Relaxed structures: amorphous Al45Si38Y12B5 oxynitride with 15% N

A learned potential made each cell by melting and quenching, and DFT then relaxed it at 0 K.

A cell of the glass, with its volume free (Al17B2N9O51Si15Y4), relaxed in r2SCAN+rVV10:
98
Lattice="10.6022 0 0 0 10.6022 0 0 0 10.6022" pbc="T T T"
Si 7.49 5.791 0.234
Si 9.838 7.714 0.165
Y 8.735 0.212 0.312
O 5.161 3.566 0.367
O 8.48 4.434 0.425
O 7.307 2.036 0.503
N 8.309 7.259 0.532
O 0.464 6.69 0.576
O 6.588 9.852 0.655
O 10.173 9.185 0.812
O 2.14 4.832 0.969
O 3.382 7.225 0.988
Si 8.178 3.13 1.35
O 1.557 2.038 1.548
N 6.459 5.96 1.589
Y 4.325 5.104 1.806
O 9.295 2.043 1.942
Al 1.375 6.13 2.04
Al 5.659 9.887 2.225
Al 7.696 7.484 2.275
O 1.532 8.198 2.422
Si 3.146 7.943 2.506
Al 0.095 9.161 2.561
O 4.095 9.201 2.576
B 2.151 2.252 2.711
O 7.746 3.737 2.782
O 0.135 0.222 3.039
O 5.677 0.858 3.034
Si 6.87 5.106 3.029
O 6.767 8.821 3.035
O 3.142 1.408 3.171
O 0.211 5.668 3.321
N 9.282 8.269 3.257
Si 9.671 1.351 3.368
N 3.072 6.469 3.381
O 7.851 6.275 3.647
O 1.871 3.354 3.651
N 5.431 4.715 3.68
O 8.399 0.584 4.077
Si 4.495 1.215 4.054
Al 8.059 9.312 4.145
Al 9.527 6.707 4.291
Al 0.158 4.235 4.379
O 10.175 2.483 4.461
O 4.432 2.561 5.057
Si 3.373 6.404 5.101
O 1.644 9.401 5.093
O 4.291 10.59 5.119
O 9.324 5.062 5.166
Al 2.707 3.244 5.294
Al 5.366 4.138 5.323
O 4.607 7.3 5.578
O 3.612 4.804 5.67
O 10.18 7.654 5.739
Al 7.994 0.577 5.905
O 2.014 1.589 5.865
N 7.541 9.442 5.856
Al 2.706 10.545 5.873
O 1.01 3.983 6.024
O 2.034 6.899 5.951
Si 1.065 8.211 6.025
Al 0.307 1.993 6.112
N 6.912 4.13 6.399
O 6.65 1.471 6.518
Si 8.273 5.197 6.491
Y 5.425 9.024 6.502
O 9.612 0.897 6.578
O 7.806 6.696 6.714
Si 6.908 2.78 7.448
O 3.285 9.842 7.413
O 0.911 8.958 7.505
O 9.442 4.814 7.602
Y 8.649 8.482 7.599
Si 0.333 4.225 7.689
O 0.248 2.591 7.807
Al 9.538 1.409 8.44
O 8.162 2.494 8.386
O 5.676 3.066 8.545
O 6.382 8.987 8.541
Si 2.144 9.437 8.557
N 1.206 5.041 8.849
O 8.801 10.398 8.861
O 10.092 7.577 9.156
Al 1.059 6.764 9.383
N 2.416 7.978 9.413
O 1.826 0.067 9.524
Al 5.301 4.563 9.454
O 6.664 5.617 9.465
O 5.267 0.631 9.599
O 3.725 5.214 9.552
O 2.43 2.806 9.762
Si 5.729 9.71 9.829
Si 2.366 4.384 9.954
O 10.262 1.557 10.09
Al 5.795 2.151 10.165
O 4.473 8.837 10.328
Al 1.399 1.552 10.417
B 3.428 7.987 10.391

A cell of the glass, with its volume free (Al18B2N9O52Si14Y5), relaxed in r2SCAN+rVV10:
100
Lattice="10.5955 0 0 0 10.5955 0 0 0 10.5955" pbc="T T T"
Si 9.595 2.378 0.111
Al 5.138 3.023 0.123
N 2.829 10.066 0.139
N 6.918 7.179 0.231
Si 9.954 8.588 0.245
N 3.088 2.562 0.33
Al 1.24 6.566 0.302
O 10.103 6.96 0.341
Si 7.097 8.874 0.333
Y 8.382 5.615 0.707
Al 4.662 10.411 0.769
O 0.201 3.154 0.877
O 8.629 9.143 0.872
O 0.456 9.139 1.276
O 8.963 1.535 1.4
N 6.213 9.84 1.417
O 6.303 2.999 1.548
Si 1.844 9.886 1.526
O 2.102 6.482 1.764
Si 2.757 1.954 1.869
N 1.455 0.784 2.242
O 4.039 0.883 2.16
Al 0.717 3.695 2.458
Y 7.058 0.891 2.635
Al 10.194 1.007 2.626
O 10.409 5.131 2.727
N 7.439 5.402 2.689
O 2.518 8.936 2.734
N 2.481 3.282 2.903
Si 6.523 4.006 2.891
Si 2.495 7.275 3.071
O 8.992 0.05 3.475
O 5.044 4.275 3.465
O 10.504 2.491 3.628
O 3.954 6.995 3.625
O 8.758 7.724 3.671
O 7.408 3.044 3.89
Si 7.731 6.501 3.921
Si 3.767 3.436 4.036
Y 3.204 0.181 4.283
Al 10.56 5.648 4.341
O 1.317 6.889 4.268
O 4.242 1.99 4.518
Al 9.2 9.233 4.51
O 5.482 9.619 4.643
O 6.423 6.915 4.729
Al 4.941 7.88 4.726
O 0.263 9.261 4.968
O 8.843 5.699 5.136
Si 0.129 2.686 5.25
O 6.817 1.097 5.266
O 3.241 4.291 5.305
O 0.449 4.287 5.442
Al 7.74 2.53 5.532
O 3.088 8.757 5.458
Al 1.416 8.138 5.606
O 1.357 1.775 5.811
Si 6.538 10.211 5.784
O 8.021 9.512 5.926
O 9.401 2.105 5.965
B 3.736 5.247 6.111
O 3.267 0.334 6.541
O 5.102 5.152 6.598
O 2.964 6.229 6.554
O 5.105 7.892 6.561
O 7.687 3.846 6.842
Si 8.49 5.332 6.751
Al 4.009 9.332 6.973
Si 1.869 0.894 7.112
Si 5.817 6.578 7.134
O 7.417 6.454 7.19
O 0.88 7.543 7.172
O 5.663 10.225 7.202
O 0.81 10.284 7.455
O 9.712 5.233 7.728
Y 1.313 5.32 7.654
O 7.479 1.42 8.11
Y 9.2 10.578 8.086
O 3.123 4.169 8.383
Al 1.198 8.749 8.407
O 2.113 1.667 8.469
O 3.09 9.115 8.458
Al 7.587 3.096 8.564
Al 4.754 4.71 8.654
O 5.301 6.419 8.651
Al 6.208 0.356 8.78
O 5.989 3.517 9.06
O 10.213 9.008 9.297
O 7.234 9.657 9.402
O 9.933 1.382 9.508
Al 3.141 1.148 9.745
N 4.999 1.051 9.933
O 1.88 7.855 9.879
B 3.113 8.721 9.93
O 8.535 3.512 10.047
O 1.339 5.146 9.951
Al 2.796 4.212 10.181
Al 5.202 6.653 10.463
O 4.26 8.151 10.479
N 4.475 4.908 10.582

A cell of the glass, with its volume free (Al17B2N9O51Si15Y4), relaxed in r2SCAN+rVV10:
98
Lattice="10.4973 0 0 0 10.4973 0 0 0 10.4973" pbc="T T T"
Si 9.691 6.483 0.139
N 0.818 6.891 0.387
N 0.768 0.604 0.497
Al 5.668 0.793 0.486
O 5.26 6.969 0.643
Al 3.749 3.264 0.673
O 7.789 8.647 0.709
O 7.5 3.987 0.793
N 5.228 2.399 1.263
O 10.209 3.133 1.492
O 5.281 9.978 1.526
O 9.001 6.589 1.629
O 2.285 3.322 1.667
Si 6.267 3.545 1.835
Al 1.136 7.72 1.966
Si 0.848 10.394 1.997
O 5.397 4.915 2.244
Si 5.36 6.551 2.198
O 2.211 9.281 2.209
Al 8.107 8.136 2.298
O 10.37 9.03 2.314
Si 0.962 2.827 2.49
Y 9.027 4.616 2.713
B 5.812 9.906 2.762
O 6.695 7.092 2.944
O 7.212 9.794 2.918
O 4.125 7.266 3.016
O 7.25 3.238 3.14
N 0.839 1.233 3.168
O 1.11 6.541 3.283
Al 3.469 9.035 3.465
O 0.582 3.928 3.653
O 4.967 9.841 3.828
O 8.585 8.093 4.094
Al 1.594 5.156 4.387
Al 8.099 9.869 4.422
O 8.239 5.518 4.594
O 3.375 5.297 4.678
O 9.752 10.328 4.707
Si 0.322 1.025 4.839
Al 6.706 2.768 4.769
O 5.038 3.139 4.759
Al 7.24 7.048 4.835
Y 0.284 8.001 4.837
Al 3.91 6.993 4.859
O 7.16 1.069 4.962
N 2.686 8.353 4.994
O 5.517 7.131 5.535
O 2.441 3.211 5.574
Si 3.893 3.914 5.563
O 1.601 0.605 5.717
O 10.318 2.241 5.877
O 0.893 5.775 5.864
O 7.349 9.327 5.932
O 7.627 3.433 6.14
Al 8.151 5.125 6.339
Si 7.051 0.328 6.429
O 7.55 6.71 6.696
O 0.295 8.599 6.78
Al 1.662 2.14 6.854
O 4.459 4.474 6.942
Y 2.454 9.502 6.953
Al 9.037 2.728 7.105
O 5.689 0.42 7.247
O 9.589 4.602 7.183
O 8.212 1.059 7.295
Si 0.668 5.147 7.377
Al 6.024 7.467 7.367
O 3.173 1.29 7.476
O 4.456 8.695 7.639
O 1.326 3.715 7.871
O 0.759 1.168 8.393
Al 5.377 4.367 8.43
Al 0.032 8.087 8.388
Si 5.431 9.76 8.398
O 5.253 6.295 8.53
N 0.955 6.395 8.469
O 5.288 2.636 8.686
O 7.133 4.593 8.707
N 6.74 8.758 8.658
Si 4.009 1.706 8.765
O 1.392 9.137 9.036
Al 8.409 0.976 9.084
N 9.027 2.679 9.076
N 9.381 9.877 9.194
O 9.071 7.412 9.387
O 4.587 0.253 9.493
Si 0.496 10.436 9.477
Si 8.189 3.986 9.75
B 1.629 6.682 9.71
Si 8.089 8.842 9.679
O 2.992 2.333 9.871
Si 4.429 6.306 9.923
O 2.975 6.931 9.856
Y 0.712 2.821 9.977
O 7.131 0.664 10.135
O 4.312 4.674 10.118
O 9.487 4.962 10.125

A cell of the glass, with its volume free (Al18B2N9O52Si14Y5), relaxed in r2SCAN+rVV10:
100
Lattice="10.661 0 0 0 10.661 0 0 0 10.661" pbc="T T T"
Al 7.821 1.32 0.088
O 8.764 5.13 0.056
O 0.866 1.975 0.33
O 0.914 8.89 0.342
O 6.397 0.259 0.409
O 7.023 3.043 0.591
N 3.26 5.1 0.863
O 0.158 6.495 1.076
O 4.612 9.613 1.059
Al 4.973 5.688 1.27
N 9.084 1.195 1.434
Si 0.083 1.366 1.608
Al 9.293 5.858 1.575
Si 5.571 0.081 1.955
Al 1.002 9.14 2.087
O 0.971 0.181 2.195
Al 6.148 2.951 2.276
O 5.077 7.115 2.298
N 5.009 1.583 2.399
Al 4.077 8.528 2.371
O 5.742 4.625 2.49
O 8.355 7.005 2.498
O 9.27 4.438 2.553
Al 2.768 4.665 2.552
O 2.405 8.304 2.754
O 0.448 2.454 2.899
O 7.013 10.407 2.888
Al 8.266 1.026 3.062
O 1.105 4.96 3.163
O 10.493 8.427 3.188
Si 10.516 3.963 3.411
O 4.752 9.825 3.416
O 7.422 2.601 3.542
O 3.375 3.35 3.565
Si 9.115 7.747 3.712
O 3.355 5.754 3.91
Y 3.704 1.298 4.262
Y 5.553 5.887 4.29
O 9.371 0.885 4.425
Al 6.342 9.473 4.356
Y 1.497 6.969 4.48
Al 0.483 1.797 4.675
N 8.061 8.673 4.692
O 1.592 0.233 4.831
O 9.817 6.67 4.816
Al 8.161 3.561 4.886
N 10.03 3.489 4.959
O 5.292 7.969 5.012
Al 2.908 4.298 5.093
O 7.563 5.182 5.34
O 1.983 2.698 5.431
O 5.987 0.099 5.548
O 1.697 5.308 5.94
B 4.266 8.23 5.883
O 3 7.774 5.987
O 10.55 9.147 5.983
Al 8.911 1.183 6.125
O 4.406 4.572 6.084
Si 8.877 9.059 6.117
Al 8.904 6.027 6.192
Si 0.861 10.436 6.206
O 7.847 2.56 6.364
O 0.025 1.202 6.494
O 3.991 0.968 6.841
Y 0.681 3.722 6.92
O 4.588 9.066 6.943
N 8.344 10.38 6.965
Si 5.256 10.589 6.977
O 8.734 7.704 7.134
O 9.72 5.227 7.488
O 1.777 10.14 7.499
Si 4.755 4.643 7.695
O 5.62 6.073 7.84
Al 7.191 2.666 8.032
O 5.534 3.286 8.074
Al 2.851 0.776 8.196
B 8.301 0.027 8.393
Y 2.981 8.381 8.378
O 5.888 10.531 8.432
O 1.987 2.211 8.59
O 3.472 4.964 8.69
O 10.137 2.871 8.798
Si 8.811 8.049 8.796
N 7.989 1.285 8.943
O 7.818 4.087 8.896
Al 9.665 4.593 9.153
O 8.765 9.599 9.196
Si 5.986 6.78 9.287
O 7.504 7.323 9.31
O 10.167 7.356 9.317
O 3.502 10.295 9.352
O 4.987 8.053 9.539
Si 0.878 2.807 9.634
N 0.991 4.497 9.717
O 2.032 6.881 9.787
Si 2.491 5.231 10.019
Al 5.172 9.947 9.985
Si 7.267 4.443 10.393
N 6.02 5.557 10.464
Si 0.618 7.408 10.526

A cell of the glass, with its volume free (Al16B2N9O51Si15Y5), relaxed in r2SCAN+rVV10:
98
Lattice="10.5728 0 0 0 10.5728 0 0 0 10.5728" pbc="T T T"
O 4.873 0.699 0.041
Y 3.784 2.822 0.198
O 7.205 0.252 0.73
O 8.3 8.646 0.749
Si 6.765 9.218 0.903
O 6.127 2.778 0.999
O 8.115 4.404 1.026
Si 3.655 6.118 1.073
Al 9.59 7.6 1.096
Al 9.669 3.548 1.258
Al 2.213 9.04 1.287
O 0.457 8.649 1.45
Y 9.408 0.165 1.621
O 3.216 4.645 1.588
O 2.52 7.281 1.584
O 5.062 6.435 1.778
O 2.734 2.063 1.889
O 8.773 2.223 2.128
Al 7.351 3.3 2.318
N 6.29 8.945 2.499
O 10.559 4.308 2.587
O 9.845 6.73 2.626
Al 1.044 7.231 2.713
N 2.894 9.925 2.778
O 0.67 0.951 2.965
Si 2.419 0.968 3.019
Al 5.419 7.478 3.066
Y 2.176 3.901 3.471
O 8.13 4.744 3.516
Si 9.658 5.325 3.536
N 8.847 9.551 3.619
O 6.727 0.772 3.744
O 1.578 5.991 3.838
Si 7.139 9.743 3.763
O 6.355 3.233 4.009
O 3.799 7.646 4.12
N 1.056 8.468 4.154
Si 2.719 9.023 4.217
B 0.243 1.425 4.265
O 6.247 6.549 4.343
O 2.779 1.694 4.42
Si 10.19 9.397 4.638
O 0.463 2.678 4.681
Al 6.798 4.88 4.688
Si 6.767 1.872 4.93
N 3.807 4.854 5.123
O 9.947 5.756 5.06
O 6.374 9.236 5.091
N 10.538 0.397 5.254
Al 0.716 6.883 5.324
Si 3.596 6.522 5.442
O 8.229 2.061 5.533
O 3.172 9.715 5.579
Al 6.258 7.694 5.747
O 10.009 8.341 5.977
O 5.859 1.57 6.233
O 2.238 6.986 6.202
O 7.008 4.857 6.408
Al 9.201 0.98 6.451
Y 1.581 1.684 6.499
O 4.78 7.076 6.489
Si 3.408 4.143 6.579
O 1.776 3.947 6.868
N 7.589 7.49 6.906
O 3.782 2.609 7.02
Si 8.849 8.566 7.184
O 8.494 10.12 7.163
Al 3.271 9.551 7.287
Si 7.349 5.974 7.519
Si 5.058 1.731 7.639
O 10.146 1.754 7.708
O 3.609 5.206 7.843
O 1.773 10.331 7.785
O 4.447 0.22 8.008
O 0.624 6.103 8.182
Al 1.883 4.995 8.343
O 8.626 5.479 8.471
Al 4.499 6.701 8.495
O 3.93 8.422 8.464
O 9.534 8.036 8.561
O 6.146 5.932 8.652
N 5.592 2.499 9.042
Si 9.877 6.496 8.961
Al 1.413 0.117 9.45
Al 9.601 1.659 9.371
O 1.956 1.814 9.584
O 7.908 1.947 9.73
Y 7.134 4.125 9.741
Al 4.427 9.784 9.683
O 2.018 4.07 9.799
B 1.195 2.958 9.924
O 10.355 0.194 10.106
O 3.778 6.247 10.065
N 10.436 2.985 10.324
O 5.727 8.783 10.336
Si 6.367 1.486 10.438
O 2.651 9.782 10.366
O 9.992 6.378 10.54

A cell of the glass, with its volume free (Al18B2N9O52Si14Y5), relaxed in r2SCAN+rVV10:
100
Lattice="10.747 0 0 0 10.747 0 0 0 10.747" pbc="T T T"
O 0.668 7.652 0.013
O 5.214 4.04 0.201
Al 9.33 5.365 0.319
O 8.824 8.767 0.381
Al 0.689 1.434 0.453
O 0.349 5.05 0.55
Si 3.991 4.978 0.588
O 6.424 7.839 0.922
O 0.435 10.47 0.902
Al 6.584 1.254 0.967
Si 4.819 7.834 1.198
O 6.833 10.359 1.266
Si 7.534 8.954 1.352
O 8.206 1.946 1.551
O 3.146 3.856 1.62
Al 0.401 6.725 1.571
O 5.036 1.556 1.735
Al 1.274 4.099 1.689
N 4.357 6.264 1.657
N 9.331 6.425 1.813
N 0.615 2.437 2.118
Si 0.808 9.842 2.31
Si 4.297 2.831 2.418
O 4.258 8.763 2.419
O 1.012 8.226 2.485
O 1.128 5.569 2.866
O 2.146 10.67 2.864
N 7.943 8.623 2.993
Al 5.328 5.629 3.135
Si 8.339 6.909 3.058
Al 1.745 1.61 3.25
N 5.412 3.821 3.158
Y 9.383 1.825 3.37
O 6.945 6.186 3.369
O 3.349 2.097 3.526
O 10.478 10.413 3.476
Y 2.772 7.423 3.85
Y 4.31 10.487 3.844
B 7.459 9.307 4.174
O 6.582 10.437 4.197
O 7.5 2.426 4.324
Al 0.004 5.516 4.295
O 4.232 5.967 4.458
O 9.284 6.586 4.466
Si 6.141 3.312 4.561
O 10.432 3.787 4.654
O 0.919 1.525 4.914
Al 0.627 10.397 5.019
O 1.907 9.26 5.076
O 5.316 2.019 5.246
O 4.231 8.417 5.238
Al 6.959 1.006 5.399
O 1.218 6.149 5.414
O 7.854 8.886 5.399
O 8.704 0.695 5.521
O 6.452 4.418 5.67
Si 0.477 2.909 5.82
Al 8.527 7.409 5.949
O 3.785 0.09 6.082
O 1.741 3.785 6.344
Y 5.043 6.674 6.33
Al 3.19 9.212 6.471
O 10.402 10.182 6.473
B 9.245 0.197 6.642
Si 1.768 5.375 6.742
O 7.185 6.63 6.718
Al 4.622 1.417 6.83
O 10.269 2.47 6.987
O 6.354 0.926 7.117
Al 7.339 4.91 7.125
O 9.824 7.358 7.06
O 3.151 5.966 7.273
O 9.04 4.852 7.535
O 1.913 8.681 7.622
O 8.851 0.493 7.947
O 4.39 8.425 7.886
Si 9.909 6.095 8.03
Al 0.652 9.783 7.969
O 0.774 5.696 8.056
O 3.718 2.026 8.162
N 1.234 0.684 8.348
O 6.223 4.476 8.327
Al 10.405 1.598 8.491
Al 7.13 0.555 8.667
O 10.201 9.146 8.99
Si 2.702 1.121 9.086
Y 2.481 7.164 9.152
Si 4.742 9.342 9.204
O 6.251 9.874 9.214
O 3.635 10.504 9.34
O 9.455 6.605 9.586
Al 6.529 3.775 9.851
N 7.064 1.859 9.989
N 10.048 2.022 10.177
O 2.972 5.445 10.232
Si 9.966 8.167 10.176
O 4.234 8.275 10.434
O 2.291 1.754 10.531
N 8.157 4.152 10.623
Si 8.568 2.532 10.724
